Relaxed structures: Pnma FeB(210) on F-43m InP(100)

2 cells of FeB(210) on 4 of InP(100), with [1-20] along [01-1]; the film is strained by +4.0% and +2.3% in the plane and −3.5% along its normal. The learned potential PET-MAD placed the film on the substrate, for up to three pairs of terminations. DFT then relaxed up to 6 Å on each side of the interface, with the rest of the substrate held and the rest of the film rigid, and the same atoms of each slab alone.

The interface (48 B, 48 Fe, 32 In and 32 P atoms), relaxed in r2SCAN+rVV10:
160
Lattice="0 8.3241 0 -8.3241 0 0 0 0 48" pbc="T T F"
In -0.001 0.005 7.325
In -4.163 4.167 7.325
P -4.161 1.784 7.53
P 0.001 2.387 7.532
P -8.323 5.946 7.53
P -4.161 6.549 7.532
In -6.242 2.08 9.085
In -2.084 2.08 9.086
In -6.247 6.242 9.086
In -2.08 6.242 9.085
P -6.236 4.16 10.574
P -2.088 4.161 10.573
P -6.25 8.323 10.573
P -2.074 8.322 10.574
In -4.162 0 12.037
In 0 0 12.037
In -4.162 4.162 12.037
In 0 4.162 12.037
P -4.162 2.081 13.508
P 0 2.081 13.508
P -4.162 6.243 13.508
P 0 6.243 13.508
In -6.243 2.081 14.98
In -2.081 2.081 14.98
In -6.243 6.243 14.98
In -2.081 6.243 14.98
P -6.243 0 16.451
P -2.081 0 16.451
P -6.243 4.162 16.451
P -2.081 4.162 16.451
In -4.162 0 17.923
In 0 0 17.923
In -4.162 4.162 17.923
In 0 4.162 17.923
P -4.162 2.081 19.395
P 0 2.081 19.395
P -4.162 6.243 19.395
P 0 6.243 19.395
In -6.243 2.081 20.866
In -2.081 2.081 20.866
In -6.243 6.243 20.866
In -2.081 6.243 20.866
P -6.243 0 22.337
P -2.081 0 22.337
P -6.243 4.162 22.337
P -2.081 4.162 22.337
In -4.162 0 23.809
In 0 0 23.809
In -4.162 4.162 23.809
In 0 4.162 23.809
P -4.189 2.145 25.238
P -0.189 2.059 25.25
P -4.08 6.257 25.318
P -8.316 6.253 25.384
In -6.352 2.194 26.548
In -6.189 6.494 26.827
In -2.229 2.204 26.892
In -2.052 6.359 26.981
In -5.092 0.445 28.303
P -2.456 0.222 28.499
In -7.775 3.292 28.617
P -2.073 4.299 28.616
P -5.075 5.183 28.94
P -7.882 7.462 29.209
B -1.814 1.081 30.206
B -5.907 4.164 30.293
B -1.745 5.301 30.316
B -5.886 0.052 30.41
Fe -3.634 4.177 30.473
Fe -7.848 5.362 30.543
Fe -3.699 0.016 30.607
Fe -7.883 1.107 30.551
Fe -5.346 2.116 30.914
B -3.099 2.07 30.927
Fe -1.162 3.113 30.865
B -7.23 3.241 30.936
Fe -5.25 6.329 30.929
Fe -1.169 7.303 30.908
B -3.052 6.252 30.959
B -7.206 7.391 31.046
B -8.092 4.13 32.238
B -3.927 1.188 32.268
B -3.912 5.323 32.252
B -8.107 8.313 32.298
Fe -1.703 1.118 32.426
Fe -5.851 4.205 32.433
Fe -1.683 5.27 32.44
Fe -5.863 0.034 32.466
Fe -7.535 2.128 32.846
Fe -3.353 3.189 32.837
Fe -7.53 6.278 32.865
Fe -3.358 7.351 32.852
B -5.298 2.084 32.998
B -1.135 3.237 32.986
B -5.278 6.231 33.013
B -1.141 7.396 33.01
B -1.98 4.151 34.247
B -6.147 1.174 34.257
B -6.135 5.328 34.256
B -1.98 8.32 34.255
Fe -8.068 0.046 34.388
Fe -3.908 1.113 34.393
Fe -8.076 4.208 34.382
Fe -3.898 5.27 34.384
Fe -1.406 2.115 34.842
Fe -5.568 3.206 34.842
Fe -1.406 6.277 34.842
Fe -5.568 7.368 34.842
B -7.511 2.097 34.978
B -3.349 3.224 34.978
B -7.511 6.259 34.978
B -3.349 7.387 34.978
B -4.177 0.016 36.216
B -0.015 1.143 36.216
B -4.177 4.178 36.216
B -0.015 5.306 36.216
Fe -1.958 0.034 36.352
Fe -6.12 1.125 36.352
Fe -1.958 4.196 36.352
Fe -6.12 5.287 36.352
Fe -3.618 2.115 36.768
Fe -7.78 3.206 36.768
Fe -3.618 6.277 36.768
Fe -7.78 7.368 36.768
B -1.399 2.097 36.904
B -5.561 3.224 36.904
B -1.399 6.259 36.904
B -5.561 7.387 36.904
B -6.388 0.016 38.142
B -2.226 1.143 38.142
B -6.388 4.178 38.142
B -2.226 5.306 38.142
Fe -4.169 0.034 38.278
Fe -0.007 1.125 38.278
Fe -4.169 4.196 38.278
Fe -0.007 5.287 38.278
Fe -5.829 2.115 38.694
Fe -1.667 3.206 38.694
Fe -5.829 6.277 38.694
Fe -1.667 7.368 38.694
B -3.61 2.097 38.83
B -7.772 3.224 38.83
B -3.61 6.259 38.83
B -7.772 7.387 38.83
B -0.275 0.016 40.068
B -4.437 1.143 40.068
B -0.275 4.178 40.068
B -4.437 5.306 40.068
Fe -6.38 0.034 40.205
Fe -2.218 1.125 40.205
Fe -6.38 4.196 40.205
Fe -2.218 5.287 40.205
Fe -8.04 2.115 40.62
Fe -3.878 3.206 40.62
Fe -8.04 6.277 40.62
Fe -3.878 7.368 40.62
B -5.821 2.097 40.757
B -1.659 3.224 40.757
B -5.821 6.259 40.757
B -1.659 7.387 40.757

The strained slab of Pnma FeB(210) alone (48 B and 48 Fe atoms), relaxed in r2SCAN+rVV10:
96
Lattice="0 8.3241 0 -8.3241 0 0 0 0 24" pbc="T T F"
B -5.873 0.111 6.772
B -1.711 1.116 6.772
B -5.873 4.273 6.772
B -1.711 5.278 6.772
Fe -3.696 0.035 7.001
Fe -7.858 1.192 7.001
Fe -3.696 4.197 7.001
Fe -7.858 5.355 7.001
B -3.088 2.097 7.22
B -7.25 3.292 7.22
B -3.088 6.259 7.22
B -7.25 7.455 7.22
Fe -5.353 2.173 7.301
Fe -1.191 3.216 7.302
Fe -5.353 6.335 7.301
Fe -1.191 7.378 7.302
B -3.934 1.255 8.661
B -8.096 4.135 8.661
B -3.934 5.417 8.661
B -8.096 8.297 8.661
Fe -5.872 0.046 8.879
Fe -1.71 1.181 8.879
Fe -5.872 4.208 8.879
Fe -1.71 5.344 8.879
Fe -7.543 2.15 9.229
Fe -3.381 3.24 9.229
Fe -7.543 6.312 9.229
Fe -3.381 7.402 9.229
B -5.305 2.107 9.417
B -1.143 3.282 9.417
B -5.305 6.269 9.417
B -1.143 7.444 9.417
B -1.996 0.027 10.66
B -6.158 1.2 10.66
B -1.996 4.189 10.66
B -6.158 5.362 10.66
Fe -8.081 0.083 10.797
Fe -3.919 1.144 10.797
Fe -8.081 4.245 10.797
Fe -3.919 5.306 10.797
Fe -1.426 2.15 11.245
Fe -5.588 3.24 11.245
Fe -1.426 6.311 11.245
Fe -5.588 7.402 11.245
B -7.531 2.131 11.381
B -3.369 3.259 11.381
B -7.531 6.293 11.381
B -3.369 7.421 11.381
B -4.196 0.05 12.619
B -0.034 1.178 12.619
B -4.196 4.212 12.619
B -0.034 5.34 12.619
Fe -1.977 0.068 12.755
Fe -6.139 1.159 12.755
Fe -1.977 4.23 12.755
Fe -6.139 5.321 12.755
Fe -3.637 2.15 13.171
Fe -7.799 3.24 13.171
Fe -3.637 6.311 13.171
Fe -7.799 7.402 13.171
B -1.418 2.131 13.307
B -5.58 3.259 13.307
B -1.418 6.293 13.307
B -5.58 7.421 13.307
B -6.407 0.05 14.545
B -2.245 1.178 14.545
B -6.407 4.212 14.545
B -2.245 5.34 14.545
Fe -4.188 0.068 14.681
Fe -0.026 1.159 14.681
Fe -4.188 4.23 14.681
Fe -0.026 5.321 14.681
Fe -5.848 2.15 15.097
Fe -1.686 3.24 15.097
Fe -5.848 6.311 15.097
Fe -1.686 7.402 15.097
B -3.629 2.131 15.233
B -7.791 3.259 15.233
B -3.629 6.293 15.233
B -7.791 7.421 15.233
B -0.294 0.05 16.471
B -4.457 1.178 16.471
B -0.294 4.212 16.471
B -4.457 5.34 16.471
Fe -6.4 0.068 16.608
Fe -2.238 1.159 16.608
Fe -6.4 4.23 16.608
Fe -2.238 5.321 16.608
Fe -8.06 2.15 17.023
Fe -3.898 3.24 17.023
Fe -8.06 6.311 17.023
Fe -3.898 7.402 17.023
B -5.841 2.131 17.16
B -1.679 3.259 17.16
B -5.841 6.293 17.16
B -1.679 7.421 17.16

The interface (48 B, 48 Fe, 32 In and 32 P atoms), relaxed in r2SCAN+rVV10:
160
Lattice="0 8.3241 0 -8.3241 0 0 0 0 48" pbc="T T F"
P -4.158 2.026 6.568
P -8.32 6.188 6.568
In -5.768 2.087 8.391
In -2.56 2.091 8.401
In -1.606 6.25 8.391
In -6.722 6.253 8.401
P -6.248 0.008 9.802
P -2.081 0.005 9.799
P -6.243 4.167 9.799
P -2.086 4.17 9.802
In -0.003 0.025 11.297
In -0.002 4.137 11.293
In -4.165 4.187 11.297
In -4.164 8.3 11.293
P -4.162 2.081 12.762
P 0 2.081 12.762
P -4.162 6.243 12.762
P 0 6.243 12.762
In -6.243 2.081 14.233
In -2.081 2.081 14.233
In -6.243 6.243 14.233
In -2.081 6.243 14.233
P -6.243 0 15.705
P -2.081 0 15.705
P -6.243 4.162 15.705
P -2.081 4.162 15.705
In -4.162 0 17.176
In 0 0 17.176
In -4.162 4.162 17.176
In 0 4.162 17.176
P -4.162 2.081 18.648
P 0 2.081 18.648
P -4.162 6.243 18.648
P 0 6.243 18.648
In -6.243 2.081 20.119
In -2.081 2.081 20.119
In -6.243 6.243 20.119
In -2.081 6.243 20.119
P -6.243 0 21.591
P -2.081 0 21.591
P -6.243 4.162 21.591
P -2.081 4.162 21.591
In -4.162 0 23.062
In 0 0 23.062
In -4.162 4.162 23.062
In 0 4.162 23.062
P -4.162 2.081 24.534
P 0 2.081 24.534
P -4.162 6.243 24.534
P 0 6.243 24.534
In -6.279 2.045 25.975
In -6.208 6.207 25.975
In -2.036 2.084 26.059
In -2.126 6.246 26.059
P -6.262 4.126 27.404
P -6.225 8.288 27.404
P -2.096 0.005 27.584
P -2.067 4.167 27.584
In -4.246 3.633 28.921
In -8.241 7.795 28.922
In -4.255 0.602 28.965
In -8.232 4.764 28.965
P -7.761 2.037 29.942
P -4.722 6.198 29.942
B -6.802 0.3 31.107
B -5.681 4.462 31.106
B -2.548 0.273 31.159
Fe -5.637 2.238 31.2
B -1.61 4.435 31.159
Fe -6.846 6.4 31.2
Fe -1.481 2.235 31.305
Fe -2.678 6.398 31.305
B -3.512 1.641 31.623
Fe -7.798 3.931 31.568
B -0.646 5.803 31.623
Fe -4.684 8.093 31.568
Fe -3.603 3.836 31.662
Fe -0.556 7.998 31.662
B -7.745 1.646 31.846
B -4.737 5.808 31.846
B -6.823 2.527 33.037
B -2.654 2.486 33.02
B -1.504 6.648 33.02
B -5.659 6.689 33.037
Fe -6.789 0.273 33.202
Fe -2.643 0.273 33.232
Fe -5.693 4.435 33.202
Fe -1.515 4.435 33.232
Fe -4.694 1.945 33.561
Fe -0.54 1.95 33.635
Fe -7.789 6.107 33.561
Fe -3.619 6.112 33.635
B -7.742 3.895 33.72
B -3.573 3.86 33.742
B -0.586 8.022 33.742
B -4.741 8.057 33.72
B -5.648 0.563 34.999
B -1.483 0.553 35.01
B -6.835 4.725 34.999
B -2.676 4.715 35.01
Fe -6.775 2.49 35.141
Fe -2.62 2.483 35.144
Fe -1.538 6.645 35.144
Fe -5.708 6.652 35.141
Fe -4.706 4.146 35.597
Fe -0.544 4.146 35.597
Fe -7.777 8.308 35.597
Fe -3.615 8.308 35.597
B -4.724 1.927 35.733
B -0.562 1.927 35.733
B -7.758 6.089 35.733
B -3.596 6.089 35.733
B -5.678 2.754 36.971
B -1.516 2.754 36.971
B -6.805 6.916 36.971
B -2.643 6.916 36.971
Fe -5.696 0.535 37.107
Fe -1.534 0.535 37.107
Fe -6.787 4.697 37.107
Fe -2.625 4.697 37.107
Fe -7.777 2.195 37.523
Fe -3.615 2.195 37.523
Fe -4.706 6.357 37.523
Fe -0.544 6.357 37.523
B -4.724 4.138 37.659
B -0.562 4.138 37.659
B -7.758 8.3 37.659
B -3.596 8.3 37.659
B -6.805 0.803 38.897
B -2.643 0.803 38.897
B -5.678 4.965 38.897
B -1.516 4.965 38.897
Fe -5.696 2.746 39.033
Fe -1.534 2.746 39.033
Fe -6.787 6.908 39.033
Fe -2.625 6.908 39.033
Fe -4.706 0.244 39.449
Fe -0.544 0.244 39.449
Fe -7.777 4.406 39.449
Fe -3.615 4.406 39.449
B -7.758 2.187 39.585
B -3.596 2.187 39.585
B -4.724 6.349 39.585
B -0.562 6.349 39.585
B -6.805 3.015 40.823
B -2.643 3.015 40.823
B -5.678 7.177 40.823
B -1.516 7.177 40.823
Fe -6.787 0.796 40.96
Fe -2.625 0.796 40.96
Fe -5.696 4.958 40.96
Fe -1.534 4.958 40.96
Fe -4.706 2.456 41.375
Fe -0.544 2.456 41.375
Fe -7.777 6.618 41.375
Fe -3.615 6.618 41.375
B -4.724 0.237 41.511
B -0.562 0.237 41.511
B -7.758 4.399 41.511
B -3.596 4.399 41.511
